Relaxed structures: amorphous SiO2/HfO2 with an oxide layer of 50% Al and 50% Mo

Each slab has the added oxide between SiO2 below and HfO2 above. Learned potentials melted, quenched and relaxed it. DFT then relaxed only its middle, for up to 12 steps.

A slab (Al4Hf24Mo4O114Si24), relaxed in r2SCAN:
170
Lattice="10.5 0 0 0 10.5 0 0 0 30" pbc="T T F"
O 3.56 4.599 5.417
O 1.228 3.155 5.62
O 5.62 2.829 5.743
O 6.222 5.467 5.671
O 1.014 5.761 5.77
O 0.452 0.403 6.014
O 6.392 0.08 6.128
Si 5.069 4.354 6.063
Si 2.032 4.522 6.069
O 8.871 6.285 6.085
O 6.923 8.059 6.192
O 0.21 8.219 6.274
Si 7.275 6.494 6.426
Si 0.953 1.858 6.581
Si 10.4 6.647 6.571
Si 6.131 1.59 6.695
Si 10.399 9.663 6.947
Si 7.186 9.444 7.007
O 8.786 9.761 7.117
O 2.431 1.623 7.19
O 7.603 1.926 7.254
O 10.278 2.245 7.635
O 4.848 4.446 7.67
O 2.263 4.556 7.681
O 5.017 1.381 7.848
O 8.531 4.134 8.01
O 7.056 6.276 8.017
Si 8.781 2.547 8.142
O 0.083 6.417 8.181
Si 3.51 1.493 8.382
O 0.661 9.747 8.393
O 6.623 9.384 8.542
Si 3.548 4.322 8.639
Si 7.683 5.137 8.948
O 3.064 0.186 9.191
O 3.448 2.837 9.287
O 8.585 2.031 9.66
Si 10.366 5.947 9.684
Si 1.678 9.973 9.719
O 6.56 4.386 9.807
O 3.621 5.414 9.794
O 8.77 5.781 9.957
O 0.584 4.541 10.097
Si 6.439 9.286 10.134
O 2.351 8.698 10.475
O 7.347 7.986 10.55
O 4.941 8.963 10.598
O 0.325 7.105 10.708
O 6.926 0.212 10.77
O 0.902 0.327 10.899
Si 7.884 1.496 11.026
Si 6.475 4.222 11.421
Si 3.706 5.334 11.412
Si 3.645 8.466 11.454
O 7.092 2.752 11.736
Si 0.901 4.221 11.678
O 3.81 6.879 11.845
O 4.945 4.395 11.877
Si 7.565 7.101 11.876
O 9.077 0.998 11.993
O 0.593 2.692 12.041
O 2.442 4.542 11.998
O 7.219 5.53 12.036
Si 0.186 1.124 12.138
Si 0.006 6.929 12.297
O 0.039 5.305 12.526
O 8.977 7.387 12.561
O 3.565 9.248 12.845
O 6.516 7.883 12.899
O 0.917 7.822 13.226
O 0.509 0.61 13.672
Al 3.644 9.494 14.527
O 1.957 5.976 14.735
Mo 6.558 7.762 14.706
O 10.194 4.179 14.92
Al 1.126 7.714 14.94
O 3.31 0.599 15.037
O 6.396 6.141 15.103
Si 10.451 0.276 15.172
O 5.16 8.766 15.215
O 8.952 0.787 15.441
O 8.068 8.346 15.43
O 0.035 9.177 15.491
Mo 1.028 4.835 15.702
O 2.596 8.498 15.662
O 2.188 3.45 15.854
O 6.766 2.862 16.016
O 0.097 6.785 16.099
O 0.782 0.894 16.477
Hf 2.736 1.62 16.535
O 4.74 4.871 16.624
Hf 7.79 1.363 16.922
Hf 9.419 8.16 17.044
O 6.446 10.488 16.965
O 4.574 2.194 17.207
Mo 5.812 3.763 17.275
O 0.7 4.759 17.621
Hf 2.978 8.699 17.657
O 3.626 0.036 17.84
O 7.5 7.699 17.812
Al 6.321 9.02 17.821
O 7.3 4.686 17.873
O 4.837 8.066 18.018
O 9.282 2.033 18.299
O 1.094 9.287 18.308
O 8.885 9.901 18.395
O 1.892 1.862 18.634
O 9.705 6.886 18.591
Hf 0.256 0.692 18.729
O 6.777 2.158 18.668
O 1.9 6.896 18.76
Hf 4.88 1.28 18.996
O 4.762 3.494 19.137
Mo 0.726 5.483 19.246
Hf 7.901 6.077 19.194
O 5.799 6.134 19.378
O 6.154 9.731 19.533
O 9.562 4.648 19.717
Hf 8.461 2.825 20.021
O 1.802 4.285 20.026
O 3.289 8.875 19.965
Hf 5.103 7.903 20.11
Hf 1.376 8.392 20.251
Al 1.968 2.498 20.359
Hf 8.308 9.589 20.381
O 10.363 9.743 20.475
O 3.595 1.655 20.649
O 0.242 1.84 20.591
O 7.189 4.375 20.574
Hf 5.195 4.705 20.562
O 7.364 7.622 20.593
O 7.682 1.056 20.739
O 3.885 6.374 20.844
O 0.402 6.708 20.788
O 1.941 2.865 22.365
O 5.444 2.868 22.362
O 8.935 2.871 22.366
O 1.957 8.114 22.358
O 5.451 8.117 22.358
O 8.943 8.119 22.364
O 1.946 0.339 22.554
O 5.45 0.342 22.553
O 8.948 0.341 22.556
O 1.949 5.587 22.558
O 5.45 5.589 22.56
O 8.949 5.593 22.568
Hf 0.197 1.455 22.847
Hf 3.698 1.456 22.843
Hf 7.198 1.46 22.845
Hf 0.202 6.702 22.847
Hf 3.701 6.705 22.844
Hf 7.198 6.708 22.85
Hf 1.952 9.367 23.943
Hf 5.45 9.37 23.942
Hf 8.949 9.371 23.948
Hf 1.947 4.119 23.95
Hf 5.446 4.119 23.95
Hf 8.945 4.12 23.954
O 0.191 2.823 24.32
O 3.696 2.825 24.317
O 7.19 2.826 24.323
O 0.206 8.073 24.314
O 3.705 8.076 24.316
O 7.195 8.078 24.322
O 0.199 0.014 24.373
O 3.699 0.018 24.368
O 7.201 0.02 24.37
O 0.201 5.265 24.38
O 3.695 5.268 24.376
O 7.196 5.27 24.38

A slab (Al4Hf24Mo4O114Si24), relaxed in r2SCAN:
170
Lattice="10.5 0 0 0 10.5 0 0 0 30" pbc="T T F"
O 8.038 7.598 5.453
O 1.297 8.131 5.539
O 9.515 9.741 5.476
O 1.598 0.231 5.703
O 1.614 5.299 5.656
O 8.597 4.931 5.839
O 6.602 9.758 5.932
O 2.584 2.646 5.953
Si 0.568 9.525 6.036
Si 8.099 9.102 6.083
O 4.185 0.449 6.414
Si 8.619 6.443 6.417
Si 1.216 6.733 6.379
Si 2.69 1.112 6.536
O 0.085 3.268 6.451
Si 1.607 3.85 6.461
O 10.165 6.702 6.819
Si 9.147 3.828 6.914
O 7.977 2.748 7.08
Si 5.559 10.349 7.072
O 2.138 6.81 7.714
O 8.351 9.051 7.695
O 0.426 9.484 7.662
O 6.371 1.012 7.819
O 7.773 6.522 7.79
O 2.039 4.202 7.979
O 2.243 1.185 8.105
O 9.152 0.88 8.28
Si 7.746 1.691 8.276
O 5.19 9.317 8.304
O 9.245 4.48 8.423
Si 9.56 9.828 8.45
Si 2.451 5.575 8.727
O 6.657 4.666 9.049
Si 8.066 5.465 8.97
O 4.051 5.562 8.973
Si 2.436 1.092 9.795
O 7.663 2.218 9.794
Si 5.256 4.9 9.778
O 9.665 9.248 9.944
Si 5.156 9.841 9.857
O 3.843 0.286 10.014
O 1.593 5.807 10.058
O 1.079 0.379 10.385
O 6.591 10.444 10.367
O 5.05 3.461 10.487
O 8.344 5.948 10.494
O 2.575 2.334 10.881
O 5.335 6.039 10.885
O 4.945 8.607 10.859
Si 7.53 1.127 10.996
Si 10.282 10.201 11.102
O 9.002 0.642 11.5
Si 1.42 5.421 11.616
Si 5.451 7.361 11.714
Si 5.784 3.229 11.933
O 0.258 4.389 11.92
Si 7.744 5.836 12.035
O 6.652 1.866 12.122
O 2.795 4.691 12.093
O 6.787 4.48 12.196
Si 2.912 3.075 12.329
O 6.954 7.271 12.289
O 1.248 6.84 12.419
O 0.248 9.336 12.388
O 4.475 2.92 12.856
O 4.411 7.276 12.949
O 8.83 5.744 13.185
Si 0.967 8.174 13.235
Al 9.807 4.302 13.368
O 2.025 2.625 13.614
O 8.828 2.93 13.68
O 2.389 8.755 13.817
Si 3.918 8.321 14.019
O 4.915 9.623 14.156
O 0.06 7.859 14.575
O 6.242 4.071 14.833
O 0.271 4.45 14.893
Al 7.746 2.905 14.956
O 6.743 1.377 15.073
Al 1.701 3.421 15.13
Mo 5.322 0.391 15.451
O 3.955 1.359 15.546
O 3.306 4.249 15.543
O 4.147 7.533 15.451
Mo 5.009 4.273 16.063
O 8.235 8.316 16.07
Mo 9.857 7.953 16.276
O 8.43 3.391 16.47
Al 9.97 4.211 16.546
O 1.001 3.028 16.769
O 9.974 6.133 16.846
O 1.919 6.714 16.836
O 0.171 9.5 16.769
O 2.797 9.479 16.779
Mo 3.26 7.867 17.02
O 5.609 10.119 17.048
O 5.361 2.894 17.101
O 5.38 5.65 17.121
O 4.489 7.746 18.395
O 10.148 4.356 18.494
O 9.938 7.989 18.48
O 10.224 1.112 18.65
O 2.212 0.933 18.72
O 7.564 1.002 18.715
Hf 0.718 6.209 18.66
Hf 0.748 9.841 18.733
Hf 1.025 2.722 18.805
Hf 6.502 2.806 18.843
O 2.152 4.638 18.777
O 7.496 4.651 18.791
O 1.991 8.068 18.839
O 7.098 8.031 18.908
Hf 6.108 6.169 19.125
Hf 6.219 9.966 19.062
O 5.154 1.378 19.427
O 5.108 4.169 19.488
Hf 8.723 8.005 20.202
Hf 3.432 0.87 20.289
Hf 8.936 1.059 20.253
Hf 8.9 4.503 20.256
Hf 3.395 4.677 20.327
O 9.956 6.262 20.297
Hf 3.383 8.008 20.308
O 4.657 9.612 20.276
O 9.948 9.724 20.319
O 10.109 2.815 20.473
O 4.669 6.397 20.505
O 2.479 2.763 20.629
O 7.512 2.781 20.685
O 7.463 9.838 20.73
O 2.134 6.314 20.754
O 7.447 6.266 20.755
O 2.157 9.769 20.755
O 3.369 1.034 22.398
O 8.619 1.033 22.402
O 3.366 4.534 22.4
O 8.619 4.533 22.404
O 3.369 8.034 22.397
O 8.621 8.032 22.403
O 0.84 1.033 22.591
O 6.091 1.034 22.595
O 0.839 4.534 22.595
O 6.089 4.531 22.594
O 0.84 8.034 22.594
O 6.093 8.032 22.594
Hf 1.955 2.785 22.882
Hf 7.207 2.784 22.887
Hf 1.954 6.285 22.881
Hf 7.206 6.282 22.885
Hf 1.956 9.784 22.879
Hf 7.207 9.783 22.884
Hf 4.619 1.032 23.984
Hf 9.872 1.032 23.985
Hf 4.618 4.531 23.985
Hf 9.869 4.533 23.988
Hf 4.619 8.032 23.982
Hf 9.87 8.033 23.987
O 0.517 2.782 24.408
O 3.324 2.785 24.356
O 5.766 2.782 24.412
O 8.575 2.785 24.362
O 0.516 6.284 24.409
O 3.323 6.288 24.355
O 5.764 6.281 24.407
O 8.573 6.285 24.361
O 0.517 9.783 24.407
O 3.324 9.787 24.354
O 5.766 9.782 24.407
O 8.575 9.786 24.36

A slab (Al4Hf24Mo4O114Si24), relaxed in r2SCAN:
170
Lattice="10.5 0 0 0 10.5 0 0 0 30" pbc="T T F"
O 6.117 7.909 5.439
O 3.55 8.438 5.377
O 8.722 7.001 5.61
O 0.806 8.001 5.572
O 2.307 5.9 5.818
O 5.354 0.035 6.036
Si 2.321 7.546 5.999
O 6.654 5.325 6.079
Si 4.986 8.916 6.064
Si 7.18 6.887 6.169
O 6.625 2.439 6.441
Si 10.06 7.42 6.476
O 7.717 10.283 6.905
Si 6.469 0.862 6.961
O 0.992 3.598 7.012
Si 6.401 3.985 7.022
Si 1.484 5.181 7.067
O 0.138 6.085 7.236
O 9.618 8.591 7.527
O 4.889 4.062 7.592
O 2.421 7.739 7.614
O 7.299 7.582 7.655
O 4.834 8.659 7.67
Si 8.091 9.01 7.892
O 7.447 4.266 8.221
Si 1.266 2.675 8.347
O 2.571 5.163 8.293
O 0.709 1.144 8.46
O 2.889 2.609 8.538
Si 3.432 8.661 8.464
O 2.777 10.134 8.457
O 6.251 1.048 8.586
Si 3.678 4.028 8.658
O 8.064 9.777 9.34
Si 1.608 0.165 9.422
O 8.27 2.116 9.602
O 0.691 3.474 9.625
Si 7.404 0.737 9.682
Si 7.709 3.659 9.714
O 3.659 8.014 9.916
O 0.802 9.345 9.935
O 4.083 4.342 10.163
O 8.916 4.446 10.399
O 2.13 0.895 10.756
O 6.489 3.894 10.751
Si 10.341 3.879 10.905
O 9.436 7.792 10.949
O 5.427 6.373 11.109
O 6.91 0.697 11.188
Si 5.207 4.766 11.236
Si 4.59 7.769 11.23
Si 0.067 8.934 11.292
O 5.617 9.012 11.313
O 0.358 5.293 11.531
O 4.474 0.91 11.884
O 10.225 2.578 11.896
Si 10.021 6.611 11.953
Si 5.752 10.453 12.023
Si 2.939 1.39 12.081
O 2.683 3.007 12.141
O 10.319 10.315 12.098
O 0.826 7.738 12.283
O 3.679 7.833 12.53
Si 10.021 1.259 12.804
O 4.715 4.405 12.75
O 9.019 6.331 13.132
O 8.484 1.115 13.308
Si 3.166 4.101 13.269
O 2.347 5.477 13.334
Al 2.297 7.189 13.258
O 2.411 0.806 13.461
O 6.3 10.251 13.542
O 8.529 8.891 13.945
Si 7.821 10.31 14.08
O 0.182 1.5 14.298
Al 8.215 7.247 14.376
O 9.906 3.989 14.618
O 2.924 3.328 14.704
O 6.515 6.861 14.67
O 1.846 8.093 14.704
O 4.902 1.45 14.944
Al 1.946 1.729 14.909
O 7.352 2.87 15.548
O 8.14 0.312 15.612
Hf 9.301 2.161 15.737
O 4.054 5.673 15.736
O 9.058 6.487 15.773
Mo 10.029 5.027 16.014
O 2.072 0.275 16.113
Mo 5.792 2.182 16.168
Mo 5.576 6.449 16.166
Mo 1.642 8.986 16.242
O 1.272 2.645 16.417
O 1.197 5.5 16.377
O 10.434 8.955 16.784
Hf 2.797 4.259 16.945
O 4.667 3.309 16.978
O 7.716 8.493 17.006
Al 8.84 9.847 17.029
O 9.88 0.95 17.197
O 9.379 3.838 17.166
O 6.48 5.291 17.165
O 5.266 7.791 17.213
O 6.192 0.953 17.396
O 2.572 8.167 17.362
Hf 1.243 1.386 18.155
O 3.19 5.59 18.355
O 2.47 2.945 18.616
O 2.433 10.453 18.73
Hf 6.939 8.213 18.798
O 8.28 10.08 18.806
O 8.199 6.48 18.91
O 7.57 2.962 19.072
Hf 6.739 4.936 19.239
Hf 6.674 1.022 19.377
O 5.631 9.676 19.516
O 5.7 6.737 19.607
O 10.397 1.405 19.784
O 10.286 4.679 20.034
O 4.943 1.537 20.079
O 5.04 4.356 20.051
Hf 3.771 6.29 20.109
O 10.495 8.235 20.175
Hf 3.706 10.115 20.22
Hf 3.541 3.026 20.373
Hf 9.215 3.051 20.353
Hf 9.479 6.494 20.407
Hf 9.47 9.883 20.451
O 3.109 8.203 20.656
O 7.995 8.364 20.787
O 8.013 1.158 20.904
O 2.602 1.258 20.941
O 2.628 4.781 20.917
O 7.908 4.795 20.9
O 3.889 3.011 22.493
O 9.138 3.008 22.491
O 3.889 6.5 22.492
O 9.138 6.505 22.491
O 3.892 10 22.487
O 9.144 10.002 22.491
O 1.359 3.003 22.682
O 6.609 3.005 22.686
O 1.36 6.502 22.683
O 6.61 6.503 22.688
O 1.364 10.003 22.69
O 6.615 10.001 22.68
Hf 2.476 1.255 22.972
Hf 7.727 1.255 22.968
Hf 2.479 4.754 22.974
Hf 7.728 4.754 22.974
Hf 2.479 8.252 22.969
Hf 7.73 8.252 22.973
Hf 5.141 3.003 24.078
Hf 10.39 3.003 24.076
Hf 5.141 6.501 24.079
Hf 10.392 6.502 24.077
Hf 5.144 10 24.071
Hf 10.391 10.002 24.079
O 3.844 1.255 24.443
O 9.092 1.257 24.444
O 9.096 4.76 24.449
O 3.848 8.254 24.442
O 9.098 8.255 24.449
O 1.035 1.255 24.501
O 6.286 1.25 24.493
O 6.289 4.75 24.503
O 1.039 4.751 24.5
O 3.845 4.76 24.452
O 1.041 8.251 24.499
O 6.291 8.255 24.5

A slab (Al4Hf24Mo4O114Si24), relaxed in r2SCAN:
170
Lattice="10.5 0 0 0 10.5 0 0 0 30" pbc="T T F"
O 10.174 3.996 5.39
O 0.719 6.55 5.458
O 10.313 9.225 5.551
O 7.575 3.194 5.692
O 9.475 1.37 5.781
O 2.319 4.42 5.768
O 6.128 1.006 5.868
O 4.923 3.544 6.043
Si 0.816 5 6.022
Si 9.132 2.937 6.098
Si 0.765 8.012 6.161
O 2.261 8.677 6.222
O 4.152 6.164 6.311
Si 10.264 0.127 6.435
Si 6.217 2.586 6.369
O 5.412 8.695 6.445
Si 3.755 4.588 6.541
O 3.888 0.28 6.621
O 1.303 0.606 6.651
Si 5.433 10.312 6.762
Si 2.505 10.096 7.024
Si 4.936 7.294 7.187
O 0.504 5.069 7.62
O 6.242 6.45 7.634
O 9.269 3.171 7.703
O 0.287 7.834 7.706
O 9.679 10.195 7.898
O 6.409 2.52 7.994
O 3.454 4.271 8.105
O 8.171 8.088 8.055
O 6.099 10.469 8.245
Si 9.75 4.507 8.488
O 4.032 7.667 8.491
Si 9.619 8.668 8.456
O 8.523 5.543 8.614
Si 7.463 6.754 8.627
O 2.544 9.824 8.616
Si 6.594 1.3 9.055
Si 3.713 3.123 9.361
O 4.826 1.93 9.541
O 2.166 2.518 9.53
Si 3.459 8.819 9.512
O 10.394 3.976 9.905
O 9.861 8.526 10.03
O 6.878 7.03 10.089
O 7.564 1.347 10.276
O 4.608 9.619 10.35
Si 0.959 2.9 10.557
O 3.926 4.147 10.628
O 2.55 8.221 10.693
O 0.104 1.616 11.078
O 2.082 5.842 11.484
Si 9.71 8.467 11.639
Si 6.949 7.147 11.705
Si 6.995 1.731 11.814
Si 2.924 4.519 11.821
O 6.179 3.063 11.899
O 1.732 3.42 11.914
Si 2.033 7.363 11.941
Si 5.164 9.686 11.867
O 8.476 7.551 12.081
O 9.479 9.972 12.142
O 6.106 0.44 12.176
O 5.948 8.332 12.188
Si 9.792 1.024 12.338
O 0.554 7.867 12.303
O 6.476 5.83 12.404
O 8.392 1.792 12.629
Al 5.759 4.373 12.944
O 3.929 9.839 12.956
O 3.929 4.783 13.119
O 2.972 7.387 13.305
O 0.117 1.191 13.736
O 9.465 5.016 13.932
O 6.462 4.075 14.476
Mo 3.356 9.01 14.512
O 1.622 5.443 14.576
Al 3.354 5.853 14.591
O 1.788 9.524 14.805
Al 8.06 4.361 14.861
O 7.5 9.086 14.87
Mo 10.496 5.695 15.259
O 10.425 7.365 15.302
O 1.45 2.611 15.403
O 9.057 2.906 15.407
Mo 10.337 1.733 15.486
O 3.832 7.391 15.547
O 3.757 4.654 15.822
O 4.285 9.791 15.824
O 9.309 0.271 15.954
O 8.438 5.518 16.119
Mo 7.937 9.524 16.432
O 5.259 2.78 16.919
O 0.43 4.858 16.992
Si 4.741 4.321 17.078
O 6.628 7.918 17.09
O 6.69 0.085 17.192
Al 7.364 6.297 17.227
O 9.188 8.432 17.222
Hf 1.937 3.299 17.268
O 0.334 1.806 17.375
O 5.917 5.358 17.407
Hf 4.687 8.383 17.374
O 3.458 4.339 18.198
Hf 5.155 1.367 18.294
O 3.058 1.875 18.366
O 3.694 7.152 18.459
O 8.512 6.398 18.642
O 4.255 9.984 18.579
O 8.743 3.277 18.961
Hf 10.024 4.919 19.045
Hf 10.183 8.33 19.007
O 9.297 10.295 19.014
O 1.082 3.551 19.247
O 1.473 9.016 19.245
Hf 10.196 1.625 19.354
O 0.754 6.535 19.45
O 5.266 3.045 19.559
O 6.65 1.1 19.712
O 6.673 8.45 20.044
Hf 3.271 3.21 20.072
Hf 2.709 6.852 20.119
Hf 2.794 10.276 20.183
O 1.219 1.047 20.332
Hf 7.219 3.138 20.348
Hf 7.747 10.094 20.363
O 6.559 5.013 20.482
Hf 7.535 6.663 20.453
O 3.882 1.39 20.837
O 3.513 5.106 20.766
O 9.193 5.15 20.837
O 9.164 8.344 20.751
O 8.848 1.539 20.883
O 3.584 8.494 20.866
O 2.58 3.241 22.446
O 2.571 6.727 22.449
O 2.578 10.231 22.448
O 7.83 10.23 22.449
O 7.831 3.243 22.451
O 7.821 6.727 22.451
O 5.105 3.236 22.643
O 10.354 3.232 22.641
O 5.097 6.735 22.65
O 10.348 6.729 22.645
O 5.1 10.232 22.645
O 10.355 10.227 22.637
Hf 3.99 1.485 22.933
Hf 9.241 1.479 22.931
Hf 3.984 4.983 22.936
Hf 9.231 4.979 22.937
Hf 3.984 8.482 22.936
Hf 9.236 8.478 22.933
Hf 1.322 3.232 24.029
Hf 6.573 3.235 24.033
Hf 1.317 6.727 24.033
Hf 6.568 6.732 24.037
Hf 1.321 10.228 24.029
Hf 6.571 10.232 24.031
O 2.612 1.484 24.397
O 7.864 1.484 24.398
O 2.608 4.981 24.407
O 7.858 4.983 24.412
O 2.609 8.48 24.404
O 7.861 8.48 24.402
O 0.173 1.478 24.456
O 5.424 1.483 24.459
O 0.167 4.979 24.463
O 5.417 4.983 24.465
O 0.169 8.48 24.461
O 5.419 8.487 24.466

A slab (Al4Hf24Mo4O114Si24), relaxed in r2SCAN:
170
Lattice="10.5 0 0 0 10.5 0 0 0 30" pbc="T T F"
O 3.506 0.895 5.358
O 6.03 0.002 5.486
O 0.724 1.404 5.509
O 8.492 1.073 5.587
O 3.828 8.836 5.798
Si 4.524 10.298 6.022
Si 2.151 1.126 6.241
Si 7.138 0.727 6.431
Si 9.848 1.529 6.366
O 7.426 4.479 6.415
O 1.508 7.546 6.359
O 4.62 3.964 6.471
O 1.972 4.996 6.568
O 9.909 5.659 6.649
O 9.697 3.078 6.772
Si 2.565 8.672 6.842
O 6.497 2.115 7.002
Si 0.924 6.165 7.033
O 1.912 10.171 6.963
O 2.488 2.455 7.137
Si 6.124 3.7 7.074
Si 3.104 3.962 7.138
Si 8.919 4.444 7.121
O 7.571 10.186 7.615
O 4.598 0.019 7.66
O 9.974 0.565 7.679
O 3.237 8.404 8.316
Si 8.942 10.105 8.497
O 6.092 4.233 8.617
O 3.309 4.565 8.603
O 0.801 6.593 8.602
O 8.658 4.427 8.739
O 9.435 8.549 8.732
Si 4.135 9.627 8.944
O 6.875 6.62 8.982
Si 7.3 5.07 9.329
Si 10.361 7.562 9.608
O 5.34 8.793 9.696
O 8.479 0.337 9.817
O 3.202 10.47 9.935
Si 3.999 4.715 10.129
Si 5.871 7.31 10.097
O 4.647 6.223 10.288
O 9.397 6.637 10.505
O 0.455 8.649 10.696
O 5.085 3.646 10.793
O 7.527 5.017 10.944
O 2.714 4.523 11.136
Si 8.136 0.774 11.306
O 7.524 2.291 11.292
O 6.889 7.432 11.403
Si 2.943 0.305 11.505
O 2.762 1.905 11.509
Si 8.176 6.41 11.555
Si 6.136 3.014 11.872
O 6.963 10.342 11.924
O 9.604 0.424 11.974
Si 0.141 9.639 11.98
Si 2.193 3.306 12.071
O 4.204 10.11 12.247
O 1.631 10.198 12.246
O 0.621 3.297 12.344
O 5.373 1.794 12.612
Si 5.62 0.214 12.77
O 8.856 6.441 13.034
O 6.446 4.035 13.082
O 10.023 8.773 13.202
O 2.862 3.429 13.608
Al 10.411 3.112 13.922
O 8.729 3.187 14.066
Si 9.568 7.502 14.089
O 5.847 10.205 14.251
Si 7.251 3.679 14.451
O 4.274 5.704 14.555
O 0.987 1.828 14.779
O 0.533 7.112 14.818
O 0.711 4.261 14.999
O 3.668 8.423 15.228
O 6.521 2.475 15.269
Mo 2.488 2.916 15.337
O 8.555 7.647 15.339
O 7.142 5.011 15.356
Al 1.89 8.228 15.411
O 3.914 1.903 15.528
Al 5.248 9.24 15.488
O 1.218 9.717 15.787
O 5.846 7.63 15.899
Mo 4.241 6.524 16.003
O 2.789 4.42 16.426
Hf 0.707 5.531 16.454
O 2.393 6.875 16.524
Hf 7.544 6.448 16.6
Hf 0.483 0.776 16.692
Hf 5.625 1.768 16.806
O 9.449 2.048 16.795
O 9.242 5.369 16.857
O 5.642 10.199 16.927
O 1.887 2.172 17.09
O 5.276 5.68 17.23
O 9.628 9.665 17.623
O 6.967 2.814 17.963
O 4.364 2.906 18.029
Hf 9.024 3.501 17.999
O 0.612 4.203 17.966
O 7.489 7.972 18.358
Hf 2.456 3.706 18.526
O 0.488 6.718 18.527
O 1.171 0.161 18.584
O 3.997 0.351 18.719
O 7.507 5.219 18.695
O 3.67 8.367 18.901
Hf 5.7 4.153 19.008
Hf 5.561 9.441 18.979
O 7.385 10.453 19.019
Mo 8.77 9.365 19.081
O 3.73 5.197 19.199
Al 2.609 9.796 19.154
O 9.808 2.54 19.562
O 2.312 2.421 20.053
Mo 0.529 6.401 20.238
Hf 7.541 6.556 20.215
O 5.793 7.814 20.222
O 9.2 7.851 20.186
Hf 0.578 1.258 20.272
Hf 4.014 6.835 20.301
Hf 4.176 1.49 20.401
O 1.52 4.934 20.414
O 5.531 2.833 20.451
O 9.565 10.316 20.489
O 1.973 7.476 20.634
O 5.768 5.419 20.7
O 9.33 5.448 20.712
O 5.431 10.389 20.736
O 2.29 10.392 20.789
O 0.45 1.128 22.381
O 3.945 1.126 22.385
O 7.448 1.127 22.387
O 0.451 6.377 22.377
O 3.936 6.378 22.378
O 7.441 6.376 22.373
O 3.948 3.85 22.578
O 0.45 3.85 22.58
O 7.452 3.852 22.575
O 0.444 9.102 22.573
O 3.943 9.101 22.579
O 7.445 9.101 22.57
Hf 2.198 4.968 22.866
Hf 5.698 4.967 22.859
Hf 9.201 4.965 22.862
Hf 2.194 10.218 22.866
Hf 5.695 10.218 22.869
Hf 9.196 10.218 22.865
Hf 0.45 2.379 23.969
Hf 3.949 2.381 23.969
Hf 7.451 2.384 23.969
Hf 0.444 7.632 23.963
Hf 3.941 7.629 23.963
Hf 7.443 7.631 23.958
O 2.197 1.087 24.341
O 5.698 1.088 24.342
O 9.203 1.088 24.339
O 2.195 6.338 24.34
O 5.691 6.338 24.328
O 9.194 6.34 24.329
O 2.201 3.53 24.396
O 5.702 3.53 24.389
O 9.199 3.531 24.396
O 2.19 8.781 24.392
O 5.696 8.778 24.391
O 9.191 8.78 24.39
